Relaxed structures from a DFT study of the reaction Ge2H6(g) → GeH3* + GeH3* (dissociative adsorption; the two halves go to the two atoms of one dimer) at whichever two nearby dimer atoms give the lowest path (bare Ge and bare Ge) on clean Ge(001)-2×1, strained by +1.5% in its plane

They can include metastable forms and reference structures, such as a clean host or a free molecule. Learned potentials proposed many of the starting structures, and made any amorphous part.

A slab (Ge114H38), relaxed in r2SCAN+rVV10 with the first 64 atoms held:
152
Lattice="16.241 0 0 0 16.241 0 0 0 27.5" pbc="T T F"
H 2.03 0.848 6
H 6.09 0.848 6
H 10.151 0.848 6
H 14.211 0.848 6
H 2.03 3.212 6
H 6.09 3.212 6
H 10.151 3.212 6
H 14.211 3.212 6
H 2.03 4.908 6
H 6.09 4.908 6
H 10.151 4.908 6
H 14.211 4.908 6
H 2.03 7.272 6
H 6.09 7.272 6
H 10.151 7.272 6
H 14.211 7.272 6
H 2.03 8.969 6
H 6.09 8.969 6
H 10.151 8.969 6
H 14.211 8.969 6
H 2.03 11.333 6
H 6.09 11.333 6
H 10.151 11.333 6
H 14.211 11.333 6
H 2.03 13.029 6
H 6.09 13.029 6
H 10.151 13.029 6
H 14.211 13.029 6
H 2.03 15.393 6
H 6.09 15.393 6
H 10.151 15.393 6
H 14.211 15.393 6
Ge 2.03 2.03 6.987
Ge 6.09 2.03 6.987
Ge 10.151 2.03 6.987
Ge 14.211 2.03 6.987
Ge 2.03 6.09 6.987
Ge 6.09 6.09 6.987
Ge 10.151 6.09 6.987
Ge 14.211 6.09 6.987
Ge 2.03 10.151 6.987
Ge 6.09 10.151 6.987
Ge 10.151 10.151 6.987
Ge 14.211 10.151 6.987
Ge 2.03 14.211 6.987
Ge 6.09 14.211 6.987
Ge 10.151 14.211 6.987
Ge 14.211 14.211 6.987
Ge 0 2.03 8.387
Ge 4.06 2.03 8.387
Ge 8.12 2.03 8.387
Ge 12.181 2.03 8.387
Ge 0 6.09 8.387
Ge 4.06 6.09 8.387
Ge 8.12 6.09 8.387
Ge 12.181 6.09 8.387
Ge 0 10.151 8.387
Ge 4.06 10.151 8.387
Ge 8.12 10.151 8.387
Ge 12.181 10.151 8.387
Ge 0 14.211 8.387
Ge 4.06 14.211 8.387
Ge 8.12 14.211 8.387
Ge 12.181 14.211 8.387
Ge 4.127 0 9.779
Ge 8.106 0.003 9.78
Ge 12.242 -0.001 9.78
Ge 16.227 0 9.785
Ge 4.073 4.06 9.785
Ge 8.056 4.06 9.778
Ge 12.192 4.06 9.784
Ge 16.173 4.06 9.779
Ge 4.129 8.12 9.777
Ge 8.109 8.118 9.781
Ge 12.243 8.121 9.78
Ge 16.227 8.121 9.784
Ge 4.078 12.182 9.782
Ge 8.059 12.18 9.777
Ge 12.192 12.18 9.783
Ge 16.175 12.181 9.778
Ge 2.068 0 11.08
Ge 10.179 0.004 11.078
Ge 1.99 4.061 11.079
Ge 10.113 4.06 11.082
Ge 2.071 8.12 11.076
Ge 10.183 8.121 11.082
Ge 1.996 12.184 11.073
Ge 10.114 12.179 11.08
Ge 6.122 0 11.276
Ge 6.063 4.059 11.277
Ge 14.179 4.06 11.279
Ge 6.124 8.119 11.275
Ge 14.239 8.121 11.278
Ge 6.066 12.181 11.274
Ge 14.182 12.18 11.275
Ge 14.238 16.239 11.279
Ge 10.161 10.146 12.449
Ge 2.042 10.155 12.441
Ge 10.153 14.218 12.436
Ge 2.031 2.031 12.454
Ge 10.151 2.032 12.456
Ge 2.032 6.092 12.451
Ge 10.15 6.089 12.453
Ge 2.033 14.209 12.451
Ge 6.097 2.029 12.726
Ge 14.209 2.028 12.727
Ge 6.095 6.089 12.726
Ge 14.209 6.091 12.728
Ge 6.109 10.15 12.72
Ge 14.211 10.151 12.727
Ge 6.107 14.211 12.724
Ge 14.208 14.207 12.729
Ge 3.968 1.906 14.04
Ge 12.085 1.901 14.047
Ge 0.096 2.153 14.042
Ge 8.222 2.152 14.048
Ge 0.096 5.964 14.042
Ge 8.22 5.962 14.045
Ge 3.967 6.213 14.039
Ge 12.082 6.216 14.045
Ge 3.979 10.021 14.029
Ge 12.072 10.027 14.021
Ge 0.109 10.273 14.023
Ge 8.231 10.286 14.043
Ge 0.098 14.084 14.042
Ge 8.233 14.074 14.041
Ge 3.975 14.339 14.033
Ge 12.059 14.334 14.003
Ge 0.998 -0.001 14.812
Ge 3.067 4.059 14.812
Ge 11.185 4.058 14.819
Ge 1.001 8.118 14.807
Ge 9.118 8.123 14.797
Ge 3.093 12.178 14.799
Ge 9.127 16.233 14.802
Ge 11.231 12.183 14.919
Ge 0.665 4.058 15.627
Ge 8.783 4.058 15.633
Ge 3.402 8.122 15.621
Ge 11.507 8.131 15.611
Ge 0.697 12.172 15.605
Ge 3.401 16.239 15.624
Ge 11.522 16.22 15.612
Ge 8.758 12.178 15.669
H 14.073 13.271 16.447
H 14.544 9.506 16.489
H 11.888 12.128 16.71
Ge 13.307 12.371 17.407
Ge 14.277 10.207 17.814
H 15.583 10.409 18.571
H 13.299 9.397 18.652
H 12.926 13.14 18.669

A slab (Ge114H38), relaxed in r2SCAN+rVV10 with the first 64 atoms held:
152
Lattice="16.241 0 0 0 16.241 0 0 0 27.5" pbc="T T F"
H 2.03 0.848 6
H 6.09 0.848 6
H 10.151 0.848 6
H 14.211 0.848 6
H 2.03 3.212 6
H 6.09 3.212 6
H 10.151 3.212 6
H 14.211 3.212 6
H 2.03 4.908 6
H 6.09 4.908 6
H 10.151 4.908 6
H 14.211 4.908 6
H 2.03 7.272 6
H 6.09 7.272 6
H 10.151 7.272 6
H 14.211 7.272 6
H 2.03 8.969 6
H 6.09 8.969 6
H 10.151 8.969 6
H 14.211 8.969 6
H 2.03 11.333 6
H 6.09 11.333 6
H 10.151 11.333 6
H 14.211 11.333 6
H 2.03 13.029 6
H 6.09 13.029 6
H 10.151 13.029 6
H 14.211 13.029 6
H 2.03 15.393 6
H 6.09 15.393 6
H 10.151 15.393 6
H 14.211 15.393 6
Ge 2.03 2.03 6.987
Ge 6.09 2.03 6.987
Ge 10.151 2.03 6.987
Ge 14.211 2.03 6.987
Ge 2.03 6.09 6.987
Ge 6.09 6.09 6.987
Ge 10.151 6.09 6.987
Ge 14.211 6.09 6.987
Ge 2.03 10.151 6.987
Ge 6.09 10.151 6.987
Ge 10.151 10.151 6.987
Ge 14.211 10.151 6.987
Ge 2.03 14.211 6.987
Ge 6.09 14.211 6.987
Ge 10.151 14.211 6.987
Ge 14.211 14.211 6.987
Ge 0 2.03 8.387
Ge 4.06 2.03 8.387
Ge 8.12 2.03 8.387
Ge 12.181 2.03 8.387
Ge 0 6.09 8.387
Ge 4.06 6.09 8.387
Ge 8.12 6.09 8.387
Ge 12.181 6.09 8.387
Ge 0 10.151 8.387
Ge 4.06 10.151 8.387
Ge 8.12 10.151 8.387
Ge 12.181 10.151 8.387
Ge 0 14.211 8.387
Ge 4.06 14.211 8.387
Ge 8.12 14.211 8.387
Ge 12.181 14.211 8.387
Ge 4.127 0 9.778
Ge 8.108 0.003 9.781
Ge 12.243 -0.001 9.781
Ge 16.228 0 9.785
Ge 4.073 4.06 9.785
Ge 8.056 4.061 9.779
Ge 12.192 4.06 9.784
Ge 16.174 4.06 9.78
Ge 4.125 8.12 9.779
Ge 8.105 8.118 9.779
Ge 12.241 8.121 9.781
Ge 16.226 8.121 9.785
Ge 4.077 12.18 9.782
Ge 8.059 12.181 9.777
Ge 12.193 12.18 9.783
Ge 16.177 12.181 9.779
Ge 2.069 0.001 11.078
Ge 10.181 0 11.082
Ge 1.991 4.058 11.081
Ge 10.114 4.059 11.083
Ge 2.066 8.122 11.081
Ge 10.178 8.118 11.079
Ge 1.997 12.179 11.075
Ge 10.115 12.181 11.08
Ge 6.122 0.001 11.274
Ge 6.062 4.062 11.277
Ge 14.18 4.06 11.279
Ge 6.121 8.121 11.275
Ge 14.237 8.123 11.28
Ge 6.066 12.181 11.274
Ge 14.183 12.181 11.276
Ge 14.239 16.239 11.28
Ge 10.153 10.145 12.44
Ge 2.041 14.208 12.444
Ge 10.16 14.214 12.445
Ge 2.029 2.028 12.456
Ge 10.149 2.03 12.455
Ge 2.031 6.09 12.452
Ge 10.15 6.089 12.452
Ge 2.034 10.154 12.453
Ge 6.091 2.032 12.724
Ge 14.21 2.029 12.728
Ge 6.095 6.092 12.727
Ge 14.208 6.092 12.729
Ge 6.106 10.151 12.722
Ge 14.207 10.154 12.729
Ge 6.107 14.212 12.721
Ge 14.211 14.209 12.73
Ge 3.966 1.907 14.042
Ge 12.083 1.905 14.046
Ge 0.095 2.149 14.046
Ge 8.214 2.158 14.043
Ge 0.096 5.963 14.042
Ge 8.222 5.97 14.045
Ge 3.966 6.216 14.04
Ge 12.082 6.221 14.045
Ge 3.977 10.025 14.033
Ge 12.06 10.03 14.008
Ge 0.099 10.272 14.042
Ge 8.231 10.289 14.043
Ge 0.11 14.083 14.029
Ge 8.231 14.076 14.04
Ge 3.978 14.346 14.031
Ge 12.068 14.334 14.018
Ge 3.068 4.061 14.813
Ge 11.185 4.063 14.817
Ge 0.996 8.116 14.812
Ge 9.125 8.13 14.802
Ge 3.098 12.187 14.797
Ge 0.999 16.237 14.814
Ge 9.112 16.239 14.792
Ge 11.228 12.181 14.922
Ge 3.402 0 15.627
Ge 0.665 4.058 15.627
Ge 8.782 4.062 15.627
Ge 3.4 8.124 15.623
Ge 11.52 8.141 15.614
Ge 0.704 12.182 15.607
Ge 11.5 16.23 15.608
Ge 8.755 12.185 15.67
H 14.097 11.193 16.334
H 14.487 14.95 16.44
H 11.895 12.256 16.72
Ge 13.35 12.043 17.35
Ge 14.288 14.221 17.761
H 15.629 14.03 18.459
H 13.054 11.231 18.608
H 13.335 14.998 18.656

A slab (Ge114H38), relaxed in r2SCAN+rVV10 with the first 64 atoms held:
152
Lattice="16.241 0 0 0 16.241 0 0 0 27.5" pbc="T T F"
H 2.03 0.848 6
H 6.09 0.848 6
H 10.151 0.848 6
H 14.211 0.848 6
H 2.03 3.212 6
H 6.09 3.212 6
H 10.151 3.212 6
H 14.211 3.212 6
H 2.03 4.908 6
H 6.09 4.908 6
H 10.151 4.908 6
H 14.211 4.908 6
H 2.03 7.272 6
H 6.09 7.272 6
H 10.151 7.272 6
H 14.211 7.272 6
H 2.03 8.969 6
H 6.09 8.969 6
H 10.151 8.969 6
H 14.211 8.969 6
H 2.03 11.333 6
H 6.09 11.333 6
H 10.151 11.333 6
H 14.211 11.333 6
H 2.03 13.029 6
H 6.09 13.029 6
H 10.151 13.029 6
H 14.211 13.029 6
H 2.03 15.393 6
H 6.09 15.393 6
H 10.151 15.393 6
H 14.211 15.393 6
Ge 2.03 2.03 6.987
Ge 6.09 2.03 6.987
Ge 10.151 2.03 6.987
Ge 14.211 2.03 6.987
Ge 2.03 6.09 6.987
Ge 6.09 6.09 6.987
Ge 10.151 6.09 6.987
Ge 14.211 6.09 6.987
Ge 2.03 10.151 6.987
Ge 6.09 10.151 6.987
Ge 10.151 10.151 6.987
Ge 14.211 10.151 6.987
Ge 2.03 14.211 6.987
Ge 6.09 14.211 6.987
Ge 10.151 14.211 6.987
Ge 14.211 14.211 6.987
Ge 0 2.03 8.387
Ge 4.06 2.03 8.387
Ge 8.12 2.03 8.387
Ge 12.181 2.03 8.387
Ge 0 6.09 8.387
Ge 4.06 6.09 8.387
Ge 8.12 6.09 8.387
Ge 12.181 6.09 8.387
Ge 0 10.151 8.387
Ge 4.06 10.151 8.387
Ge 8.12 10.151 8.387
Ge 12.181 10.151 8.387
Ge 0 14.211 8.387
Ge 4.06 14.211 8.387
Ge 8.12 14.211 8.387
Ge 12.181 14.211 8.387
Ge 4.124 0 9.778
Ge 8.108 0 9.783
Ge 12.245 0 9.778
Ge 16.226 0 9.784
Ge 4.072 4.06 9.784
Ge 8.058 4.061 9.78
Ge 12.195 4.058 9.782
Ge 16.175 4.06 9.779
Ge 4.125 8.12 9.778
Ge 8.109 8.121 9.783
Ge 12.243 8.12 9.778
Ge 16.226 8.121 9.785
Ge 4.073 12.18 9.784
Ge 8.06 12.18 9.781
Ge 12.197 12.183 9.78
Ge 16.175 12.18 9.78
Ge 2.066 0 11.079
Ge 10.187 0.002 11.08
Ge 1.992 4.061 11.081
Ge 10.119 4.059 11.08
Ge 2.067 8.122 11.08
Ge 10.187 8.123 11.082
Ge 1.993 12.179 11.081
Ge 10.124 12.183 11.078
Ge 6.118 0.002 11.274
Ge 14.238 -0.001 11.278
Ge 6.061 4.06 11.275
Ge 14.18 4.061 11.278
Ge 6.119 8.121 11.274
Ge 14.236 8.121 11.278
Ge 6.063 12.18 11.276
Ge 14.181 12.178 11.279
Ge 10.145 6.087 12.443
Ge 10.147 10.16 12.445
Ge 2.029 14.211 12.449
Ge 10.154 14.213 12.448
Ge 2.028 2.03 12.452
Ge 10.15 2.029 12.454
Ge 2.027 6.092 12.451
Ge 2.03 10.149 12.456
Ge 6.089 2.031 12.724
Ge 14.206 2.03 12.726
Ge 6.087 6.09 12.723
Ge 14.199 6.091 12.727
Ge 6.091 10.149 12.724
Ge 14.198 10.149 12.731
Ge 6.086 14.212 12.721
Ge 14.207 14.21 12.728
Ge 3.963 1.907 14.04
Ge 12.081 1.905 14.046
Ge 0.093 2.152 14.041
Ge 8.214 2.156 14.042
Ge 0.091 5.966 14.039
Ge 8.226 5.957 14.008
Ge 3.962 6.215 14.04
Ge 12.07 6.22 14.042
Ge 3.967 10.027 14.045
Ge 0.091 10.272 14.041
Ge 8.234 10.27 14.007
Ge 0.096 14.085 14.039
Ge 8.215 14.092 14.028
Ge 3.961 14.336 14.039
Ge 12.079 14.333 14.044
Ge 12.069 10.015 14.051
Ge 0.994 -0.001 14.812
Ge 9.114 0.001 14.815
Ge 3.063 4.061 14.811
Ge 11.176 4.063 14.8
Ge 0.989 8.119 14.817
Ge 3.065 12.181 14.812
Ge 11.178 12.175 14.804
Ge 9.061 8.112 14.907
Ge 3.395 0.001 15.625
Ge 11.516 -0.002 15.629
Ge 0.662 4.06 15.624
Ge 8.781 4.071 15.61
Ge 3.395 8.12 15.627
Ge 0.665 12.179 15.622
Ge 8.775 12.181 15.592
Ge 11.526 8.111 15.66
H 8.26 7.953 16.628
H 6.54 9.692 16.971
Ge 7.582 8.885 17.732
H 10.469 10.371 17.789
H 6.903 7.862 18.638
Ge 9.349 10.129 18.788
H 8.783 11.447 19.291
H 9.868 9.298 19.956

A slab (Ge114H38), relaxed in r2SCAN+rVV10 with the first 64 atoms held:
152
Lattice="16.241 0 0 0 16.241 0 0 0 27.5" pbc="T T F"
H 2.03 0.848 6
H 6.09 0.848 6
H 10.151 0.848 6
H 14.211 0.848 6
H 2.03 3.212 6
H 6.09 3.212 6
H 10.151 3.212 6
H 14.211 3.212 6
H 2.03 4.908 6
H 6.09 4.908 6
H 10.151 4.908 6
H 14.211 4.908 6
H 2.03 7.272 6
H 6.09 7.272 6
H 10.151 7.272 6
H 14.211 7.272 6
H 2.03 8.969 6
H 6.09 8.969 6
H 10.151 8.969 6
H 14.211 8.969 6
H 2.03 11.333 6
H 6.09 11.333 6
H 10.151 11.333 6
H 14.211 11.333 6
H 2.03 13.029 6
H 6.09 13.029 6
H 10.151 13.029 6
H 14.211 13.029 6
H 2.03 15.393 6
H 6.09 15.393 6
H 10.151 15.393 6
H 14.211 15.393 6
Ge 2.03 2.03 6.987
Ge 6.09 2.03 6.987
Ge 10.151 2.03 6.987
Ge 14.211 2.03 6.987
Ge 2.03 6.09 6.987
Ge 6.09 6.09 6.987
Ge 10.151 6.09 6.987
Ge 14.211 6.09 6.987
Ge 2.03 10.151 6.987
Ge 6.09 10.151 6.987
Ge 10.151 10.151 6.987
Ge 14.211 10.151 6.987
Ge 2.03 14.211 6.987
Ge 6.09 14.211 6.987
Ge 10.151 14.211 6.987
Ge 14.211 14.211 6.987
Ge 0 2.03 8.387
Ge 4.06 2.03 8.387
Ge 8.12 2.03 8.387
Ge 12.181 2.03 8.387
Ge 0 6.09 8.387
Ge 4.06 6.09 8.387
Ge 8.12 6.09 8.387
Ge 12.181 6.09 8.387
Ge 0 10.151 8.387
Ge 4.06 10.151 8.387
Ge 8.12 10.151 8.387
Ge 12.181 10.151 8.387
Ge 0 14.211 8.387
Ge 4.06 14.211 8.387
Ge 8.12 14.211 8.387
Ge 12.181 14.211 8.387
Ge 4.126 0 9.778
Ge 8.109 0 9.786
Ge 12.244 0 9.779
Ge 16.227 0 9.786
Ge 4.076 4.06 9.786
Ge 8.058 4.059 9.779
Ge 12.194 4.056 9.779
Ge 16.179 4.06 9.777
Ge 4.127 8.12 9.78
Ge 8.1 8.121 9.779
Ge 12.23 8.12 9.776
Ge 16.23 8.121 9.785
Ge 4.077 12.18 9.786
Ge 8.058 12.183 9.779
Ge 12.194 12.184 9.778
Ge 16.179 12.182 9.777
Ge 2.068 0 11.08
Ge 10.19 -0.001 11.087
Ge 1.994 4.061 11.081
Ge 10.121 4.056 11.077
Ge 2.069 8.121 11.084
Ge 10.173 8.12 11.079
Ge 1.995 12.179 11.081
Ge 10.122 12.184 11.075
Ge 6.119 0 11.278
Ge 14.236 0 11.28
Ge 6.065 4.066 11.282
Ge 14.182 4.054 11.269
Ge 6.117 8.121 11.283
Ge 14.229 8.121 11.263
Ge 6.065 12.175 11.281
Ge 14.182 12.188 11.269
Ge 10.107 6.081 12.424
Ge 10.107 10.16 12.424
Ge 2.028 2.03 12.453
Ge 10.145 2.03 12.458
Ge 2.03 6.09 12.456
Ge 2.03 10.151 12.458
Ge 2.029 14.211 12.45
Ge 10.144 14.208 12.455
Ge 6.086 2.032 12.725
Ge 14.208 2.032 12.73
Ge 6.105 6.091 12.739
Ge 14.221 6.09 12.708
Ge 6.105 10.151 12.737
Ge 14.22 10.152 12.707
Ge 6.086 14.21 12.726
Ge 14.208 14.21 12.732
Ge 3.961 1.908 14.042
Ge 0.095 2.154 14.043
Ge 8.208 2.156 14.046
Ge 0.094 5.964 14.046
Ge 8.25 6.008 14.027
Ge 12.064 6.12 13.969
Ge 3.968 6.217 14.044
Ge 3.97 10.025 14.044
Ge 12.064 10.124 13.969
Ge 8.249 10.233 14.026
Ge 0.093 10.275 14.047
Ge 0.097 14.085 14.042
Ge 8.211 14.084 14.045
Ge 3.96 14.335 14.041
Ge 12.079 14.349 14.05
Ge 12.08 1.893 14.051
Ge 0.995 0 14.812
Ge 9.108 0 14.819
Ge 11.124 4.017 14.824
Ge 3.065 4.064 14.815
Ge 0.99 8.12 14.815
Ge 3.065 12.178 14.813
Ge 11.123 12.226 14.825
Ge 8.816 8.121 15.198
Ge 11.328 8.122 15.228
Ge 3.395 0.001 15.628
Ge 11.511 0.001 15.637
Ge 0.66 4.058 15.632
Ge 8.739 4.082 15.612
Ge 3.392 8.121 15.63
Ge 0.661 12.182 15.632
Ge 8.737 12.159 15.613
H 13.872 8.105 17.241
Ge 12.354 8.121 17.418
Ge 8.043 8.126 17.493
H 6.516 8.198 17.485
H 8.474 6.852 18.214
H 11.938 6.882 18.208
H 8.591 9.333 18.249
H 11.963 9.372 18.199

A slab (Ge114H38), relaxed in r2SCAN+rVV10 with the first 64 atoms held:
152
Lattice="16.241 0 0 0 16.241 0 0 0 27.5" pbc="T T F"
H 2.03 0.848 6
H 6.09 0.848 6
H 10.151 0.848 6
H 14.211 0.848 6
H 2.03 3.212 6
H 6.09 3.212 6
H 10.151 3.212 6
H 14.211 3.212 6
H 2.03 4.908 6
H 6.09 4.908 6
H 10.151 4.908 6
H 14.211 4.908 6
H 2.03 7.272 6
H 6.09 7.272 6
H 10.151 7.272 6
H 14.211 7.272 6
H 2.03 8.969 6
H 6.09 8.969 6
H 10.151 8.969 6
H 14.211 8.969 6
H 2.03 11.333 6
H 6.09 11.333 6
H 10.151 11.333 6
H 14.211 11.333 6
H 2.03 13.029 6
H 6.09 13.029 6
H 10.151 13.029 6
H 14.211 13.029 6
H 2.03 15.393 6
H 6.09 15.393 6
H 10.151 15.393 6
H 14.211 15.393 6
Ge 2.03 2.03 6.987
Ge 6.09 2.03 6.987
Ge 10.151 2.03 6.987
Ge 14.211 2.03 6.987
Ge 2.03 6.09 6.987
Ge 6.09 6.09 6.987
Ge 10.151 6.09 6.987
Ge 14.211 6.09 6.987
Ge 2.03 10.151 6.987
Ge 6.09 10.151 6.987
Ge 10.151 10.151 6.987
Ge 14.211 10.151 6.987
Ge 2.03 14.211 6.987
Ge 6.09 14.211 6.987
Ge 10.151 14.211 6.987
Ge 14.211 14.211 6.987
Ge 0 2.03 8.387
Ge 4.06 2.03 8.387
Ge 8.12 2.03 8.387
Ge 12.181 2.03 8.387
Ge 0 6.09 8.387
Ge 4.06 6.09 8.387
Ge 8.12 6.09 8.387
Ge 12.181 6.09 8.387
Ge 0 10.151 8.387
Ge 4.06 10.151 8.387
Ge 8.12 10.151 8.387
Ge 12.181 10.151 8.387
Ge 0 14.211 8.387
Ge 4.06 14.211 8.387
Ge 8.12 14.211 8.387
Ge 12.181 14.211 8.387
Ge 4.113 0.003 9.772
Ge 8.1 0.002 9.776
Ge 16.221 0.001 9.782
Ge 4.079 4.061 9.79
Ge 8.066 4.061 9.787
Ge 12.193 4.056 9.786
Ge 16.176 4.061 9.779
Ge 4.116 8.117 9.775
Ge 8.1 8.119 9.781
Ge 12.23 8.127 9.79
Ge 16.221 8.12 9.786
Ge 4.074 12.18 9.781
Ge 8.079 12.18 9.779
Ge 12.22 12.182 9.769
Ge 16.181 12.18 9.779
Ge 12.237 16.237 9.782
Ge 2.06 0.003 11.078
Ge 10.166 0.004 11.082
Ge 1.993 4.064 11.081
Ge 10.124 4.064 11.098
Ge 2.063 8.118 11.08
Ge 10.158 8.106 11.098
Ge 1.997 12.178 11.084
Ge 10.155 12.169 11.064
Ge 6.108 0.02 11.258
Ge 14.236 0.002 11.279
Ge 6.072 4.075 11.288
Ge 14.182 4.066 11.276
Ge 6.108 8.097 11.264
Ge 14.234 8.12 11.28
Ge 6.076 12.173 11.26
Ge 14.193 12.176 11.281
Ge 10.221 10.163 12.442
Ge 2.031 14.213 12.447
Ge 10.229 14.196 12.42
Ge 2.03 2.031 12.451
Ge 10.166 2.023 12.468
Ge 2.03 6.092 12.459
Ge 10.129 6.079 12.473
Ge 2.03 10.147 12.457
Ge 6.086 2.036 12.727
Ge 14.214 2.035 12.723
Ge 14.189 6.09 12.731
Ge 6.064 10.138 12.692
Ge 14.198 10.144 12.731
Ge 6.048 14.219 12.679
Ge 14.217 14.215 12.726
Ge 6.118 6.095 12.76
Ge 3.961 1.913 14.042
Ge 0.096 2.157 14.041
Ge 0.084 5.965 14.037
Ge 3.971 6.222 14.047
Ge 8.21 10.02 13.958
Ge 12.079 10.006 14.049
Ge 0.089 10.27 14.036
Ge 0.102 14.087 14.037
Ge 3.955 14.342 14.045
Ge 8.192 14.254 13.959
Ge 12.09 14.317 14.033
Ge 12.097 1.926 14.055
Ge 8.21 2.205 14.051
Ge 8.264 6.037 14.057
Ge 12.07 6.256 14.055
Ge 3.964 10.014 14.051
Ge 0.996 0.003 14.813
Ge 9.216 0.096 14.81
Ge 3.063 4.071 14.813
Ge 11.179 4.092 14.8
Ge 0.985 8.115 14.811
Ge 9.077 12.138 14.781
Ge 3.071 12.175 14.808
Ge 11.559 12.169 15.156
Ge 9.011 8.077 15.275
Ge 3.4 0.009 15.632
Ge 0.662 4.063 15.625
Ge 8.793 4.102 15.607
Ge 3.387 8.115 15.639
Ge 0.67 12.177 15.618
Ge 11.591 16.233 15.621
Ge 11.562 8.137 15.692
H 6.248 8.3 17.048
Ge 7.753 8.322 17.337
Ge 11.86 12.152 17.565
H 13.355 12.15 17.867
H 8.088 9.669 17.983
H 11.223 10.897 18.153
H 11.221 13.387 18.193
H 8.076 7.209 18.332
